Relaxed structures from a DFT study of interstitial H near the interface of SiO2 on the polar faces of GaN

They can include metastable forms and reference structures, such as a clean host or a free molecule. Learned potentials proposed many of the starting structures, and made any amorphous part.

A periodic cell (Ga79H7N75O73Si33, charge +1), relaxed in r2SCAN:
267
Lattice="11.4786 0 0 -0.4415 11.4701 0 0.483 -0.349 25.1699" pbc="T T T"
H 3.07 8.872 0.058
N 2.067 8.77 0.222
N 8.474 7.21 0.498
N 4.628 11.151 0.617
N 9.376 4.196 0.684
N 6.239 4.905 0.734
N 3.224 5.747 0.71
N 0.087 6.478 0.676
N 5.448 8.042 0.706
N 1.9 0.456 0.812
N 1.018 3.48 0.838
N 10.711 9.572 0.827
N 7.743 10.373 0.847
N 10.325 1.203 0.897
N 7.214 1.971 0.884
N 4.115 2.728 0.948
Ga 1.836 7.003 1.243
Ga 11.115 4.74 1.347
Ga 8.012 5.439 1.264
Ga 10.259 7.741 1.26
Ga 7.284 8.551 1.341
Ga 1.019 10.116 1.306
Ga 6.825 0.18 1.393
Ga 3.716 0.9 1.358
Ga 8.998 2.455 1.44
Ga 2.77 4.001 1.43
Ga 4.996 6.215 1.385
Ga 0.575 1.714 1.491
Ga 5.879 3.21 1.522
Ga 4.486 9.487 1.473
Ga 9.474 10.912 1.506
N 1.91 7.063 3.218
N 10.266 7.785 3.24
N 6.775 0.139 3.347
N 3.693 0.901 3.33
N 11.159 4.735 3.304
N 8.069 5.508 3.251
N 4.999 6.272 3.318
N 7.214 8.549 3.287
N 4.149 9.341 3.314
N 1.05 10.075 3.255
N 0.602 1.683 3.408
N 8.97 2.451 3.386
N 5.878 3.202 3.432
N 2.778 3.991 3.359
N 9.439 10.858 3.421
Ga 0.13 6.529 3.908
Ga 2.355 8.819 3.935
Ga 1.927 0.387 3.974
Ga 10.307 1.184 4.034
Ga 7.212 1.925 4.021
Ga 4.093 2.698 4.01
Ga 1.011 3.484 3.995
Ga 9.39 4.254 3.968
Ga 6.33 5.003 3.99
Ga 3.226 5.781 3.951
Ga 8.529 7.264 3.952
Ga 5.467 8.028 3.989
Ga 10.76 9.548 3.951
Ga 7.659 10.331 3.992
Ga 4.573 11.142 4.024
N 1.91 0.385 5.918
N 7.189 1.924 5.949
N 1.01 3.467 5.922
N 9.385 4.253 5.912
N 6.318 5.008 5.93
N 3.242 5.771 5.891
N 0.144 6.527 5.871
N 8.521 7.282 5.905
N 5.449 8.051 5.927
N 2.369 8.834 5.885
N 10.768 9.562 5.897
N 7.651 10.329 5.936
N 10.301 1.171 5.971
N 4.089 2.701 5.952
N 4.564 11.106 5.955
Ga 11.162 4.736 6.539
Ga 1.921 7.044 6.514
Ga 10.289 7.795 6.546
Ga 6.78 0.14 6.596
Ga 3.659 0.906 6.579
Ga 0.609 1.679 6.577
Ga 8.956 2.461 6.55
Ga 5.871 3.222 6.569
Ga 2.76 4.002 6.564
Ga 8.068 5.513 6.606
Ga 4.996 6.269 6.594
Ga 7.213 8.553 6.598
Ga 4.128 9.317 6.59
Ga 1.032 10.086 6.588
Ga 9.435 10.826 6.558
N 1.94 7.048 8.435
N 6.779 0.139 8.541
N 3.653 0.904 8.518
N 0.62 1.669 8.527
N 8.934 2.454 8.472
N 5.856 3.228 8.509
N 2.729 4.012 8.499
N 11.153 4.716 8.477
N 5 6.272 8.546
N 10.276 7.798 8.492
N 9.449 10.811 8.501
N 8.044 5.508 8.563
N 7.212 8.558 8.551
N 4.14 9.316 8.552
N 1.03 10.092 8.557
Ga 10.281 1.174 9.03
Ga 0.171 6.521 9.013
Ga 7.177 1.95 9.149
Ga 4.06 2.732 9.077
Ga 9.386 4.22 9.143
Ga 4.557 11.132 9.142
Ga 1.918 0.398 9.245
Ga 0.987 3.46 9.199
Ga 3.224 5.773 9.19
Ga 8.527 7.282 9.214
Ga 5.472 8.027 9.224
Ga 2.349 8.795 9.156
Ga 10.76 9.541 9.22
Ga 7.69 10.342 9.189
Ga 6.275 4.983 9.255
N 10.242 1.183 10.904
N 0.233 6.521 10.875
N 3.994 2.761 10.956
N 7.133 1.956 11.091
N 9.366 4.204 11.078
N 3.233 5.766 11.107
N 2.385 8.797 11.099
N 7.751 10.366 11.131
N 4.543 11.151 11.116
N 0.908 3.43 11.218
N 8.52 7.267 11.184
N 5.493 8.05 11.237
N 10.798 9.485 11.25
N 1.937 0.407 11.294
N 6.222 4.955 11.26
Ga 4.139 9.342 11.503
Ga 11.114 4.843 11.62
Ga 6.808 0.159 11.716
Ga 0.441 1.573 11.72
Ga 8.93 2.414 11.681
Ga 5.726 3.118 11.737
Ga 10.359 7.592 11.688
Ga 9.547 10.906 11.696
Ga 3.758 1.049 11.757
Ga 2.727 4 11.803
Ga 8.024 5.447 11.777
Ga 1.902 6.998 11.799
Ga 7.28 8.614 11.899
Ga 1.101 10.032 11.918
Ga 4.918 6.266 11.972
O 10.631 6.042 13.067
O 10.957 0.32 13.2
O 4.885 2.022 13.203
H 2.744 3.942 13.326
H 1.683 6.923 13.305
O 8.926 1.973 13.439
O 6.193 11.282 13.448
O 8.179 5.301 13.564
O 7.407 8.919 13.693
O 1.453 9.75 13.66
O 4.788 6.372 13.793
Si 9.814 0.915 14.267
Si 9.6 5.574 14.252
Si 7.067 10.337 14.412
Si 4.952 2.406 14.809
O 8.489 11.106 14.757
O 6.047 3.623 14.864
O 3.141 8.064 14.924
Si 2.373 9.487 14.941
O 3.54 10.63 14.941
O 10.129 4.237 14.964
Si 3.917 6.66 15.126
O 3.495 2.885 15.313
O 2.811 5.465 15.328
O 9.614 6.82 15.285
O 10.567 1.667 15.482
O 5.428 1.183 15.741
O 0.967 3.488 15.677
O 6.088 10.218 15.714
Si 10.88 3.195 15.941
Si 2.483 3.995 15.922
O 7.354 5.825 16.028
Si 4.726 11.064 15.966
Si 6.762 4.298 16.159
O 1.51 9.586 16.29
Si 8.497 6.933 16.437
O 4.771 6.774 16.539
O 7.888 3.278 16.701
O 8.148 8.508 16.65
O 10.45 9.874 16.815
O 5.602 4.423 17.292
O 10.335 3.344 17.478
O 2.627 4.054 17.509
Si 0.44 9.591 17.469
Si 8.98 9.646 17.468
O 4.203 10.792 17.474
O 8.062 10.963 17.672
Si 5.244 5.912 17.851
O 9.089 6.463 17.869
Si 8.802 3.189 18.046
O 0.461 8.152 18.238
O 0.839 10.791 18.505
O 6.57 6.409 18.689
O 8.554 1.805 18.828
Si 2.714 4.84 18.897
O 4.029 5.794 18.908
Si 4.842 -0.18 18.999
Si 7.97 0.309 18.983
O 9.354 9.195 18.99
O 6.378 0.284 19.138
O 8.334 4.348 19.091
O 1.411 5.774 19.133
Si 8.105 5.955 19.055
O 3.941 1.147 19.263
Si 0.938 7.273 19.514
Si 1.133 -0.143 20.03
O 2.851 3.651 19.967
O 3.992 10.042 19.989
O 2.229 8.022 20.141
O 1.601 1.387 20.281
Si 3.079 2.089 20.271
Si 9.39 10.096 20.342
O 8.094 11.054 20.33
O 8.558 6.613 20.454
O 10.64 11.112 20.48
O 11.195 7.117 20.592
Si 2.807 9.348 20.854
O 1.619 10.43 21.003
Si 9.746 7.356 21.263
O 9.456 8.941 21.462
O 3.919 2.173 21.655
O 5.376 0.045 22.294
O 3.102 8.87 22.406
Si 4.824 1.471 22.769
O 9.645 6.742 22.797
O 0.829 7.679 23.361
O 5.694 8.985 23.406
O 4.889 4.473 23.489
O 11.048 4.55 23.505
O 2.308 5.171 23.539
O 6.022 2.24 23.56
O 9.738 2.208 23.621
O 8.342 4.409 23.625
Si 1.999 8.725 23.586
O 1.124 1.268 23.745
O 6.978 6.577 23.666
Ga 5.636 10.73 23.739
O 7.815 -0.23 23.816
O 4.311 6.932 23.837
O 8.312 8.645 23.834
O 1.492 10.252 23.782
O 9.938 10.653 23.822
O 3.713 0.979 23.923
Ga 6.579 4.009 23.946
Ga 0.68 5.913 23.869
Si 8.538 7.057 23.924
Si 9.768 3.753 24.027
Ga 10.86 0.906 24.087
Si 3.771 5.415 24.077
Si 5.758 7.588 24.087
Si 2.29 0.298 24.221
Si 8.472 10.177 24.242
H 7.679 1.587 25.028
H 1.502 3.065 24.985
H 11.112 9.352 24.982
H 4.685 2.399 25.102

A periodic cell (Ga79H7N75O73Si33, net moment 1 μB), relaxed in r2SCAN:
267
Lattice="11.4786 0 0 -0.4415 11.4701 0 0.483 -0.349 25.1699" pbc="T T T"
N 2.244 8.868 0.384
N 8.5 7.178 0.475
N 4.58 11.22 0.566
N 9.393 4.175 0.673
N 6.297 4.809 0.711
N 3.231 5.734 0.702
N 0.14 6.479 0.689
N 5.574 7.825 0.684
N 1.87 0.478 0.814
N 1.005 3.471 0.828
N 10.669 9.564 0.795
N 7.706 10.346 0.816
N 10.305 1.187 0.879
N 7.211 1.896 0.879
N 4.109 2.772 0.939
Ga 10.278 7.723 1.243
Ga 3.748 9.685 1.247
Ga 8.037 5.417 1.26
Ga 1.89 7.063 1.264
Ga 7.32 8.526 1.333
Ga 0.948 10.12 1.308
Ga 6.76 0.102 1.399
Ga 3.674 0.976 1.352
Ga 8.979 2.433 1.43
Ga 2.74 4.009 1.437
Ga 11.124 4.744 1.35
Ga 5.024 6.034 1.377
H 4.962 8.259 1.373
Ga 0.542 1.716 1.491
Ga 5.899 3.142 1.519
Ga 9.432 10.901 1.487
N 8.058 5.491 3.241
N 1.895 7.049 3.234
N 10.249 7.773 3.225
N 4.069 9.335 3.165
N 6.745 0.118 3.34
N 3.665 0.904 3.316
N 11.143 4.725 3.302
N 4.987 6.24 3.294
N 7.194 8.533 3.265
N 1.004 10.078 3.259
N 0.572 1.681 3.404
N 8.947 2.437 3.374
N 5.865 3.183 3.425
N 2.758 3.982 3.36
N 9.405 10.847 3.402
Ga 0.115 6.52 3.905
Ga 8.511 7.251 3.942
Ga 5.415 8.042 3.912
Ga 2.324 8.814 3.93
Ga 10.726 9.539 3.948
Ga 1.898 0.383 3.969
Ga 10.281 1.169 4.027
Ga 7.192 1.899 4.016
Ga 4.078 2.69 4.011
Ga 0.991 3.476 3.999
Ga 9.375 4.237 3.964
Ga 6.322 4.986 3.989
Ga 3.21 5.773 3.953
Ga 7.629 10.313 3.982
Ga 4.538 11.099 3.969
N 1.888 0.379 5.912
N 7.171 1.91 5.943
N 4.074 2.691 5.949
N 0.993 3.458 5.923
N 9.369 4.239 5.908
N 6.303 4.996 5.925
N 3.225 5.76 5.889
N 0.123 6.518 5.869
N 8.502 7.27 5.894
N 5.419 8.047 5.872
N 2.345 8.826 5.878
N 10.74 9.553 5.893
N 7.63 10.318 5.925
N 4.539 11.088 5.915
N 10.281 1.158 5.964
Ga 8.937 2.447 6.546
Ga 11.144 4.728 6.537
Ga 1.902 7.035 6.507
Ga 10.267 7.786 6.542
Ga 6.751 0.124 6.577
Ga 3.643 0.89 6.564
Ga 0.588 1.669 6.573
Ga 5.855 3.21 6.567
Ga 2.745 3.991 6.562
Ga 8.053 5.503 6.599
Ga 4.981 6.268 6.574
Ga 7.183 8.54 6.573
Ga 4.107 9.307 6.57
Ga 1.009 10.077 6.578
Ga 9.41 10.815 6.555
N 1.926 7.039 8.43
N 6.76 0.129 8.526
N 3.639 0.892 8.508
N 0.602 1.662 8.523
N 8.919 2.445 8.469
N 5.842 3.22 8.507
N 2.717 4.002 8.497
N 11.138 4.708 8.476
N 4.987 6.267 8.533
N 10.259 7.79 8.49
N 7.193 8.547 8.533
N 4.125 9.306 8.535
N 1.014 10.083 8.548
N 9.431 10.804 8.498
N 8.031 5.5 8.557
Ga 10.267 1.165 9.03
Ga 0.157 6.515 9.007
Ga 7.162 1.938 9.141
Ga 4.046 2.718 9.072
Ga 9.371 4.211 9.139
Ga 2.337 8.789 9.147
Ga 4.54 11.119 9.135
Ga 1.902 0.387 9.236
Ga 0.975 3.453 9.193
Ga 6.261 4.979 9.246
Ga 3.213 5.766 9.18
Ga 8.508 7.276 9.205
Ga 5.455 8.022 9.216
Ga 10.745 9.536 9.214
Ga 7.67 10.331 9.174
N 10.233 1.176 10.906
N 0.222 6.514 10.87
N 3.984 2.749 10.953
N 7.126 1.947 11.086
N 9.355 4.197 11.076
N 3.226 5.758 11.1
N 2.375 8.79 11.092
N 7.738 10.357 11.12
N 4.533 11.142 11.112
N 0.902 3.425 11.212
N 8.509 7.26 11.182
N 5.483 8.043 11.233
N 10.789 9.479 11.248
N 1.924 0.397 11.288
N 6.213 4.948 11.257
Ga 4.125 9.335 11.53
Ga 11.106 4.834 11.61
Ga 6.796 0.149 11.702
Ga 0.435 1.569 11.72
Ga 8.92 2.406 11.679
Ga 5.718 3.11 11.729
Ga 10.349 7.591 11.678
Ga 9.536 10.897 11.691
Ga 3.742 1.036 11.75
Ga 2.718 3.993 11.795
Ga 8.014 5.441 11.772
Ga 1.894 6.992 11.787
Ga 7.269 8.608 11.891
Ga 1.094 10.024 11.912
Ga 4.912 6.262 11.959
O 10.639 6.026 13.065
O 10.945 0.304 13.204
O 4.888 2.04 13.209
H 2.735 3.948 13.32
H 1.688 6.918 13.296
O 6.649 -0.164 13.448
O 8.932 1.984 13.445
O 8.18 5.3 13.565
O 7.406 8.931 13.687
O 1.454 9.753 13.661
O 4.794 6.371 13.788
Si 9.604 5.571 14.245
Si 9.815 0.917 14.266
Si 7.071 10.35 14.406
Si 4.962 2.422 14.808
O 8.488 11.116 14.776
O 6.058 3.638 14.872
O 3.16 8.08 14.921
Si 2.382 9.498 14.934
O 3.543 10.648 14.94
O 10.126 4.244 14.98
Si 3.927 6.67 15.117
O 3.51 2.906 15.33
O 2.812 5.485 15.326
O 9.623 6.828 15.271
O 10.576 1.671 15.48
O 5.436 1.198 15.742
O 0.976 3.496 15.678
O 6.092 10.226 15.71
Si 10.889 3.197 15.938
Si 2.489 4.016 15.92
O 7.367 5.841 16.033
Si 4.734 11.078 15.96
Si 6.777 4.312 16.16
O 1.535 9.592 16.297
Si 8.517 6.946 16.429
O 4.785 6.781 16.533
O 8.178 8.523 16.649
O 7.904 3.292 16.703
O 10.486 9.887 16.834
O 5.624 4.436 17.302
O 10.353 3.346 17.481
O 2.626 4.093 17.508
Si 0.479 9.606 17.487
Si 9.009 9.659 17.469
O 4.219 10.804 17.47
O 8.091 10.977 17.672
Si 5.266 5.93 17.847
O 9.114 6.475 17.86
Si 8.82 3.202 18.046
O 0.507 8.175 18.27
O 0.886 10.802 18.523
O 6.594 6.43 18.684
O 8.568 1.821 18.831
Si 2.737 4.866 18.9
O 4.055 5.816 18.909
Si 4.862 -0.168 18.993
Si 7.994 0.321 18.981
Si 8.129 5.972 19.049
O 9.374 9.206 18.993
O 6.402 0.29 19.134
O 8.354 4.364 19.089
O 1.446 5.806 19.166
O 3.966 1.164 19.251
Si 0.981 7.305 19.553
O 2.878 3.666 19.956
O 4.018 10.056 19.982
Si 1.175 -0.134 20.051
O 2.261 8.05 20.203
O 1.628 1.404 20.278
Si 3.106 2.105 20.262
Si 9.418 10.109 20.345
O 8.127 11.074 20.328
O 8.59 6.628 20.445
O 10.678 11.111 20.485
O 11.229 7.145 20.617
Si 2.86 9.379 20.902
O 1.669 10.464 21.037
Si 9.77 7.369 21.268
O 9.47 8.953 21.462
O 3.956 2.197 21.635
O 5.318 0.023 22.303
O 3.24 8.925 22.43
Si 4.816 1.472 22.768
O 9.68 6.748 22.79
O 6.053 2.208 23.53
O 4.943 4.457 23.506
O 11.077 4.577 23.514
O 2.341 5.042 23.536
O 1.102 7.648 23.465
O 5.699 8.978 23.536
O 9.764 2.222 23.587
O 8.379 4.422 23.598
O 6.983 6.561 23.625
O 1.102 1.206 23.696
Si 2.253 8.721 23.716
O 7.802 -0.257 23.756
O 4.286 6.897 23.8
O 8.323 8.615 23.814
O 1.622 10.221 23.825
O 9.914 10.639 23.802
Ga 5.609 10.744 23.754
O 3.682 1.056 23.922
Ga 6.631 3.958 23.934
Ga 0.77 5.893 23.898
Si 8.551 7.028 23.91
Si 9.802 3.76 24.019
Ga 10.841 0.887 24.076
Si 3.788 5.364 24.076
Si 5.741 7.528 24.074
Si 2.294 0.298 24.221
Si 8.447 10.153 24.214
H 11.093 9.34 24.949
H 7.668 1.516 25.023
H 1.498 3.069 24.974
H 4.664 2.441 25.093

A periodic cell (Ga79H7N75O73Si33, net moment 1 μB), relaxed in r2SCAN:
267
Lattice="11.4786 0 0 -0.4415 11.4701 0 0.483 -0.349 25.1699" pbc="T T T"
N 2.44 9.301 0.103
H 2.341 8.295 0.313
N 8.472 7.22 0.511
N 4.653 11.181 0.616
N 9.372 4.193 0.718
N 5.417 8.028 0.702
N 1.891 0.5 0.786
N 6.249 4.904 0.76
N 3.228 5.676 0.759
N 0.105 6.465 0.763
N 10.733 9.567 0.817
N 7.737 10.369 0.841
N 10.31 1.202 0.911
N 7.215 1.954 0.902
N 1.01 3.482 0.885
N 4.135 2.712 0.976
Ga 4.143 9.424 1.204
Ga 3.725 0.886 1.347
Ga 8.014 5.453 1.279
Ga 10.268 7.741 1.287
Ga 7.214 8.56 1.327
Ga 1.048 10.127 1.277
Ga 6.798 0.148 1.402
Ga 11.101 4.726 1.388
Ga 4.985 6.213 1.397
Ga 0.563 1.71 1.5
Ga 8.983 2.447 1.454
Ga 5.892 3.202 1.535
Ga 2.778 3.95 1.468
Ga 1.844 6.864 1.519
Ga 9.471 10.896 1.49
N 4.088 9.309 3.208
N 1.038 10.05 3.247
N 3.679 0.872 3.329
N 11.136 4.698 3.349
N 8.06 5.49 3.273
N 4.98 6.242 3.34
N 10.254 7.761 3.273
N 7.19 8.531 3.283
N 6.76 0.114 3.358
N 0.588 1.656 3.423
N 8.952 2.425 3.405
N 2.773 3.941 3.4
N 1.875 6.942 3.45
N 9.428 10.832 3.416
N 5.872 3.182 3.451
Ga 5.412 8.04 3.927
Ga 2.347 8.778 3.92
Ga 10.755 9.528 3.947
Ga 1.918 0.355 3.968
Ga 10.293 1.156 4.032
Ga 7.193 1.891 4.026
Ga 4.093 2.65 4.019
Ga 0.999 3.451 4.018
Ga 9.366 4.224 3.986
Ga 6.32 4.988 3.998
Ga 3.243 5.707 4.032
Ga 0.074 6.48 3.994
Ga 8.501 7.256 3.954
Ga 7.644 10.305 3.979
Ga 4.547 11.065 3.963
N 1.897 0.356 5.923
N 9.369 4.223 5.936
N 6.309 4.983 5.946
N 0.106 6.493 5.945
N 8.502 7.26 5.917
N 5.425 8.031 5.903
N 2.351 8.806 5.895
N 10.754 9.537 5.904
N 7.64 10.304 5.934
N 4.549 11.067 5.928
N 10.289 1.144 5.979
N 7.175 1.896 5.961
N 4.082 2.666 5.969
N 0.997 3.439 5.95
N 3.244 5.724 5.96
Ga 1.908 7.014 6.516
Ga 6.757 0.107 6.577
Ga 3.654 0.866 6.566
Ga 0.597 1.646 6.579
Ga 8.94 2.429 6.553
Ga 5.86 3.197 6.572
Ga 2.751 3.958 6.59
Ga 11.143 4.697 6.569
Ga 8.056 5.49 6.611
Ga 4.996 6.253 6.602
Ga 10.261 7.778 6.565
Ga 7.185 8.53 6.581
Ga 4.11 9.289 6.578
Ga 1.021 10.055 6.584
Ga 9.42 10.799 6.553
N 1.932 7.022 8.447
N 6.766 0.113 8.534
N 3.645 0.875 8.517
N 0.609 1.642 8.537
N 8.924 2.429 8.48
N 5.846 3.206 8.519
N 2.717 3.981 8.525
N 11.143 4.685 8.507
N 10.261 7.778 8.514
N 7.198 8.534 8.547
N 9.438 10.788 8.504
N 8.036 5.485 8.575
N 4.996 6.252 8.561
N 4.13 9.291 8.554
N 1.019 10.066 8.563
Ga 10.271 1.148 9.03
Ga 0.162 6.498 9.014
Ga 7.167 1.923 9.141
Ga 4.053 2.701 9.078
Ga 4.547 11.105 9.134
Ga 1.91 0.371 9.239
Ga 0.978 3.43 9.213
Ga 9.372 4.195 9.151
Ga 3.216 5.749 9.192
Ga 8.511 7.261 9.215
Ga 5.462 8.007 9.223
Ga 2.339 8.77 9.152
Ga 10.748 9.522 9.221
Ga 7.678 10.318 9.176
Ga 6.267 4.961 9.258
N 10.235 1.162 10.908
N 0.229 6.501 10.879
N 3.988 2.737 10.958
N 7.129 1.935 11.088
N 9.358 4.184 11.089
N 3.229 5.744 11.115
N 2.378 8.775 11.101
N 7.744 10.345 11.123
N 4.537 11.129 11.117
N 0.902 3.406 11.235
N 8.511 7.247 11.19
N 5.487 8.032 11.243
N 1.93 0.385 11.295
N 6.217 4.935 11.27
N 10.79 9.467 11.258
Ga 4.131 9.321 11.498
Ga 11.108 4.823 11.619
Ga 6.803 0.138 11.702
Ga 3.75 1.025 11.746
Ga 0.434 1.55 11.727
Ga 8.923 2.394 11.68
Ga 5.723 3.098 11.732
Ga 10.352 7.575 11.682
Ga 9.539 10.886 11.692
Ga 2.723 3.978 11.807
Ga 8.018 5.428 11.784
Ga 1.897 6.977 11.8
Ga 7.275 8.596 11.895
Ga 1.096 10.012 11.913
Ga 4.914 6.248 11.973
O 10.632 6.033 13.065
O 10.966 0.316 13.202
O 4.898 2.031 13.204
H 2.746 3.924 13.331
H 1.688 6.909 13.309
O 6.654 -0.187 13.443
O 8.936 1.974 13.445
O 8.182 5.29 13.575
O 7.423 8.914 13.687
O 1.451 9.735 13.657
O 4.8 6.374 13.799
Si 9.826 0.914 14.267
Si 9.605 5.572 14.251
Si 7.083 10.333 14.402
Si 4.973 2.422 14.802
O 8.503 11.102 14.754
O 6.063 3.642 14.867
O 3.157 8.072 14.932
Si 2.386 9.493 14.927
O 3.556 10.638 14.893
O 10.149 4.242 14.966
Si 3.931 6.665 15.131
O 3.52 2.894 15.325
O 2.821 5.472 15.327
O 9.62 6.827 15.274
O 10.578 1.669 15.483
O 5.461 1.191 15.714
O 0.989 3.482 15.671
O 6.097 10.213 15.698
Si 10.9 3.197 15.936
Si 2.501 4.002 15.923
Si 4.74 11.074 15.922
O 7.357 5.85 16.027
Si 6.779 4.318 16.159
O 1.534 9.612 16.282
Si 8.505 6.953 16.426
O 4.782 6.776 16.547
O 8.156 8.527 16.635
O 7.918 3.309 16.696
O 10.461 9.873 16.774
O 5.627 4.432 17.301
Si 0.452 9.642 17.45
Si 8.995 9.668 17.443
O 4.198 10.823 17.421
O 10.366 3.36 17.474
O 2.64 4.071 17.509
O 8.085 10.994 17.637
Si 5.264 5.92 17.862
O 9.107 6.487 17.854
Si 8.832 3.216 18.043
O 0.494 8.23 18.269
O 0.808 10.898 18.429
O 6.594 6.421 18.696
O 8.587 1.828 18.814
Si 4.85 -0.111 18.93
Si 7.985 0.337 18.948
Si 2.715 4.864 18.896
O 4.048 5.795 18.915
O 9.369 9.229 18.965
O 6.39 0.344 19.065
O 8.369 4.374 19.088
O 1.415 5.812 19.098
Si 8.138 5.982 19.056
O 3.951 1.219 19.175
Si 0.986 7.318 19.518
O 4.01 10.119 19.917
Si 1.134 -0.114 19.986
O 2.822 3.677 19.969
O 2.334 8.003 20.098
O 1.66 1.382 20.31
Si 3.12 2.12 20.252
Si 9.399 10.134 20.319
O 8.084 11.069 20.295
O 8.62 6.646 20.439
O 10.633 11.173 20.432
O 11.259 7.182 20.621
Si 2.855 9.376 20.775
O 1.581 10.355 20.874
Si 9.791 7.399 21.273
O 9.485 8.985 21.44
O 4.038 2.208 21.576
O 3.235 8.983 22.306
O 5.322 0.052 22.37
Si 4.856 1.528 22.779
O 9.678 6.79 22.797
O 5.719 8.979 23.425
O 6.095 2.275 23.526
O 4.904 4.473 23.537
O 9.771 2.286 23.609
O 11.07 4.675 23.593
O 2.318 5.105 23.572
O 1.138 7.774 23.551
Si 2.237 8.941 23.577
O 1.56 10.42 23.605
O 8.38 4.491 23.661
O 6.976 6.587 23.65
O 7.813 -0.237 23.786
O 1.085 1.371 23.776
O 8.344 8.645 23.826
Ga 5.622 10.726 23.792
O 9.932 10.685 23.823
O 3.672 1.189 23.907
O 4.279 6.918 23.855
Si 8.543 7.051 23.928
Ga 6.611 4.041 23.971
Ga 0.788 5.993 23.968
Ga 10.835 0.94 24.103
Si 9.806 3.82 24.061
Si 3.768 5.394 24.13
Si 5.736 7.575 24.099
Si 2.289 0.42 24.2
Si 8.468 10.18 24.235
H 7.668 1.573 25.046
H 1.494 3.081 25.03
H 11.138 9.315 24.968
H 4.673 2.402 25.13
